Relaxed structures: GaZr on amorphous SiO2

The learned potential PET-MAD made the oxide and the electrode by melting and quenching. DFT then relaxed the atoms toward forces of 0.1 eV/Å.

A periodic stack of oxide and electrode (Ga29O68Si34Zr28), relaxed in r2SCAN:
159
Lattice="10.5 0 0 0 10.5 0 0 0 26.3774" pbc="T T T"
O 7.013 7.201 0.022
O 5.46 5.073 0.397
Si 3.656 8.201 0.45
Si 5.306 3.512 0.779
O 6.82 2.922 0.882
O 9.516 3.623 0.873
O 7.39 9.716 0.921
Si 0.423 4.461 0.994
Si 6.033 6.439 1.042
O 1.699 3.509 1.304
O 4.783 7.426 1.324
O 2.845 9.184 1.434
Si 8.261 2.913 1.647
O 8.643 1.364 1.916
O 2.768 1.253 2.065
O 4.334 3.395 2.085
O 0.234 5.521 2.208
Si 7.989 10.414 2.239
Si 2.804 2.846 2.285
O 6.917 6.078 2.354
Si 2.577 10.247 2.608
O 9.089 9.417 2.865
O 7.982 3.707 3.037
O 1.079 10.072 3.163
O 6.758 0.091 3.273
Si 7.573 5.187 3.542
Si 0.003 6.057 3.719
O 2.401 3.228 3.802
O 0.317 7.634 3.785
Si 10.392 9.185 3.79
O 3.613 10.005 3.831
O 8.934 5.849 4.124
O 4.887 7.349 4.375
O 6.378 5.073 4.652
O 1.06 5.31 4.706
Si 6.706 0.123 4.889
Si 2.281 4.291 4.999
Si 5.071 5.891 5.098
O 3.719 5.047 5.177
Si 3.867 0.107 5.306
O 5.315 0.853 5.319
O 10.057 9.656 5.304
O 8.042 0.858 5.395
O 6.603 9.077 5.461
O 0.104 1.7 5.738
Si 5.283 8.194 5.742
O 2.661 1.013 5.769
Si 9.509 0.513 6.014
O 4.101 9.225 6.258
O 2.033 3.461 6.382
Si 1.513 1.854 6.635
O 5.377 6.718 6.573
O 9.352 0.43 7.609
Ga 7.547 4.14 8.361
Ga 9.804 5.103 8.393
Zr 5.105 5.465 8.55
Zr 9.74 2.385 8.708
Zr 1.821 3.932 8.797
Zr 4.074 9.589 8.783
Ga 1.745 0.762 8.861
Ga 0.24 7.277 9.027
Ga 6.705 9.56 9.16
Ga 2.728 6.635 9.331
Zr 7.742 6.926 9.434
Zr 9.659 9.896 9.435
Ga 3.805 2.09 9.522
Zr 6.589 1.891 9.814
Ga 6.626 4.627 10.789
Zr 4.868 7.54 10.821
Zr 1.889 9.003 10.901
Ga 9.002 1.664 11.273
Zr 3.82 4.366 11.271
Zr 9.604 4.455 11.254
Ga 9.602 7.698 11.338
Zr 1.318 1.763 11.395
Zr 4.528 0.125 11.635
Ga 1.568 6.205 11.652
Zr 7.45 9.821 11.745
Zr 7.258 6.6 12.579
Ga 10.269 9.998 12.565
Zr 6.776 2.653 12.823
Ga 3.676 2.286 13.122
Zr 1.499 4.015 13.45
Ga 5.354 8.603 13.564
Ga 5.324 4.901 13.704
Zr 3.237 6.827 13.854
Zr 9.666 1.886 14.041
Zr 10.171 7.318 13.958
Ga 8.96 4.668 14.101
Zr 2.295 10.447 14.109
Ga 5.271 0.722 14.41
Zr 7.758 9.681 14.694
Zr 6.704 6.677 15.483
Ga 10.456 10.01 15.537
Zr 4.144 3.451 15.725
Ga 1.554 2.419 15.832
Zr 7.169 3.051 15.829
Ga 1.696 8.091 15.75
Zr 1.061 5.259 16.05
Zr 4.444 8.883 16.247
Ga 3.766 6.117 16.55
Ga 3.336 0.814 16.614
Ga 8.634 0.754 16.936
Ga 9.807 3.052 16.853
Ga 8.7 5.327 16.863
Ga 5.894 0.856 16.977
Zr 9.594 7.946 17.152
Ga 7.008 8.946 17.359
Ga 6.077 4.763 17.646
Ga 5.446 7.095 18.256
O 0.075 7.6 19.144
O 1.067 2.114 19.792
O 0.51 4.894 19.973
O 1.795 9.888 20.072
Si 10.48 6.368 20.348
Si 0.732 8.66 20.309
Si 0.471 3.391 20.638
Si 1.736 0.928 20.718
O 9.895 9.323 20.923
O 9.445 3.045 20.974
O 8.992 6.301 20.979
O 1.031 7.313 21.232
O 3.091 1.649 21.292
O 6.878 2.834 21.613
O 3.855 6.945 21.715
O 6.655 7.485 21.808
Si 8.396 2.303 21.935
O 0.758 0.737 22.016
O 8.582 0.719 22.019
O 1.361 3.478 22.005
O 3.794 4.311 22.085
Si 7.948 6.575 22.207
Si 9.915 10.345 22.173
Si 2.884 2.966 22.274
Si 5.186 7.529 22.506
O 7.301 5.223 22.776
Si 3.685 5.743 22.858
Si 6.964 3.688 23.032
O 4.898 9.014 23.07
O 8.785 7.273 23.391
O 8.38 2.952 23.458
O 10.021 9.588 23.571
O 5.006 6.343 23.668
O 3.219 2.46 23.774
O 2.458 5.665 23.917
O 5.721 3.379 23.984
Si 9.784 8.165 24.285
O 5.157 0.781 24.362
Si 4.643 2.29 24.523
O 0.68 7.424 24.507
Si 5.274 9.686 24.492
O 6.809 9.292 24.809
Si 1.66 6.339 25.17
O 9.14 8.487 25.729
O 4.321 9.111 25.664
O 0.782 5.245 25.995
O 4.466 2.663 26.073
Si 7.583 8.676 26.086
O 2.671 7.095 26.179

A periodic stack of oxide and electrode (Ga29O68Si34Zr28), relaxed in r2SCAN:
159
Lattice="10.5 0 0 0 10.5 0 0 0 27.4958" pbc="T T T"
O 4.488 2.16 0.252
Si 8.696 8.07 1.031
O 2.398 0.984 1.234
O 7.239 8.747 1.24
Si 5.786 9.441 1.253
O 9.733 9.196 1.506
O 5.732 0.49 1.832
Si 5.036 1.957 1.76
O 9.104 6.729 1.851
O 4.942 8.416 2.175
O 0.181 0.902 2.275
O 5.722 3.379 2.273
Si 1.715 1.299 2.697
Si 9.748 10.208 2.743
O 1.206 6.484 2.752
O 3.796 2.244 2.872
O 3.395 4.929 3.021
Si 10.113 6.193 3.017
O 8.26 0.208 3.21
O 9.964 4.594 3.151
Si 4.436 3.728 3.288
O 1.27 2.691 3.475
O 2.37 0.223 3.746
Si 2.445 6.08 3.738
Si 4.897 7.951 3.708
O 3.427 7.346 3.967
Si 10.381 3.337 4.086
O 10.404 9.548 4.065
O 9.019 2.461 4.168
O 6.009 6.889 4.299
O 9.66 6.899 4.391
Si 8.157 1.155 4.539
O 5.208 9.282 4.596
O 4.946 3.829 4.794
O 6.596 1.47 4.9
O 1.816 5.649 5.161
Si 2.613 0.257 5.347
O 3.797 1.394 5.565
O 0.203 3.724 5.622
Si 10.295 10.014 5.62
O 8.924 0.387 5.766
Si 6.452 6.827 5.887
O 1.117 0.405 5.994
Si 5.381 1.408 5.98
Si 9.502 7.219 5.961
O 3.222 9.445 6.122
O 7.912 7.404 6.202
Si 4.832 9.218 6.189
Si 5.2 4.244 6.335
Si 0.927 4.953 6.424
O 6.441 5.282 6.369
O 10.205 8.614 6.419
O 5.379 7.786 6.716
O 10.165 6.01 6.814
O 5.557 0.032 6.855
O 5.546 2.728 6.978
O 3.967 4.897 7.045
Zr 2.716 5.683 8.401
Ga 1.255 3.331 8.848
Ga 8.407 2.369 8.992
Ga 2.167 8.81 9.065
Zr 5.573 2.04 9.211
Zr 9.725 5.056 9.848
Ga 10.486 10.123 9.753
Zr 2.484 1.016 9.863
Ga 9.32 7.961 10.2
Zr 7.639 0.001 10.444
Zr 4.032 7.379 10.431
Ga 4.911 4.588 10.479
Ga 1.212 6.995 10.636
Ga 4.808 10.191 10.733
Zr 10.373 2.122 10.964
Zr 7.098 6.419 10.98
Zr 2.175 4.424 11.294
Zr 7.501 3.324 11.38
Zr 4.383 2.215 12.12
Zr 2.167 9.449 12.067
Ga 7.99 8.613 12.362
Ga 10.011 4.383 12.497
Ga 2.63 6.788 12.88
Zr 5.167 8.451 12.977
Zr 10.001 10.288 13.054
Ga 1.732 1.834 13.165
Zr 10.35 7.164 13.158
Zr 6.74 0.497 13.348
Zr 4.844 5.266 13.32
Ga 7.676 5.366 13.441
Ga 6.49 3.155 13.945
Ga 3.8 0.119 14.101
Zr 9.274 2.496 14.459
Zr 1.618 4.389 14.525
Zr 7.761 7.775 14.913
Zr 4.094 2.653 15.172
Ga 9.443 5.297 15.154
Zr 2.548 8.349 15.23
Ga 5.078 6.965 15.447
Ga 8.539 10.439 15.401
Zr 1.13 0.767 15.719
Ga 10.356 8.683 15.829
Ga 6.775 1.727 16.002
Zr 5.651 9.565 16.112
Zr 6.819 4.715 16.314
Ga 0.956 6.415 16.481
Zr 3.492 5.155 16.782
Ga 3.403 0.301 17.131
Ga 9.438 1.392 17.387
Zr 10.274 4.015 17.411
Ga 8.912 6.612 17.354
Ga 2.287 2.727 17.45
Ga 6.428 7.271 17.586
Ga 4.981 3.221 18.016
Zr 8.182 9.392 17.953
Ga 5.842 0.792 18.272
Ga 7.636 2.889 18.305
O 8.728 9.345 20.142
O 1.119 8.638 20.708
O 6.704 7.814 21.002
Si 10.191 9.3 21.049
O 3.924 8.384 21.145
O 10.45 0.372 21.239
O 2.31 6.398 21.376
Si 7.841 8.848 21.509
O 4.874 5.951 21.633
Si 2.367 8.004 21.554
Si 5.239 7.541 21.693
O 0.578 2.724 22.132
O 9.317 8.494 22.204
O 2.871 4.07 22.295
Si 3.415 5.583 22.262
Si 0.091 1.252 22.569
O 7.092 9.843 22.56
Si 1.452 3.759 23.024
O 2.145 8.329 23.141
O 5.452 7.987 23.244
O 0.605 5.112 23.38
O 9.273 1.183 23.57
O 1.017 0.468 23.698
O 3.457 6.185 23.782
Si 6.361 9.169 23.882
O 1.771 3.038 24.426
Si 2.679 7.465 24.433
O 9.521 6.792 24.733
Si 10.243 0.521 24.759
Si 0.288 5.781 24.846
O 7.507 8.511 24.803
O 5.391 10.126 24.756
O 1.489 6.781 25.297
O 9.839 9.558 25.305
Si 8.961 8.168 25.416
O 3.505 8.419 25.436
Si 0.936 3.029 25.812
O 10.48 1.689 25.875
O 0.168 4.484 25.868
Si 4.297 9.748 25.924
O 3.236 0.449 26.226
O 2.059 2.826 26.944
O 8.843 7.773 26.962
O 5.139 9.443 27.269
Si 3.011 1.59 27.374
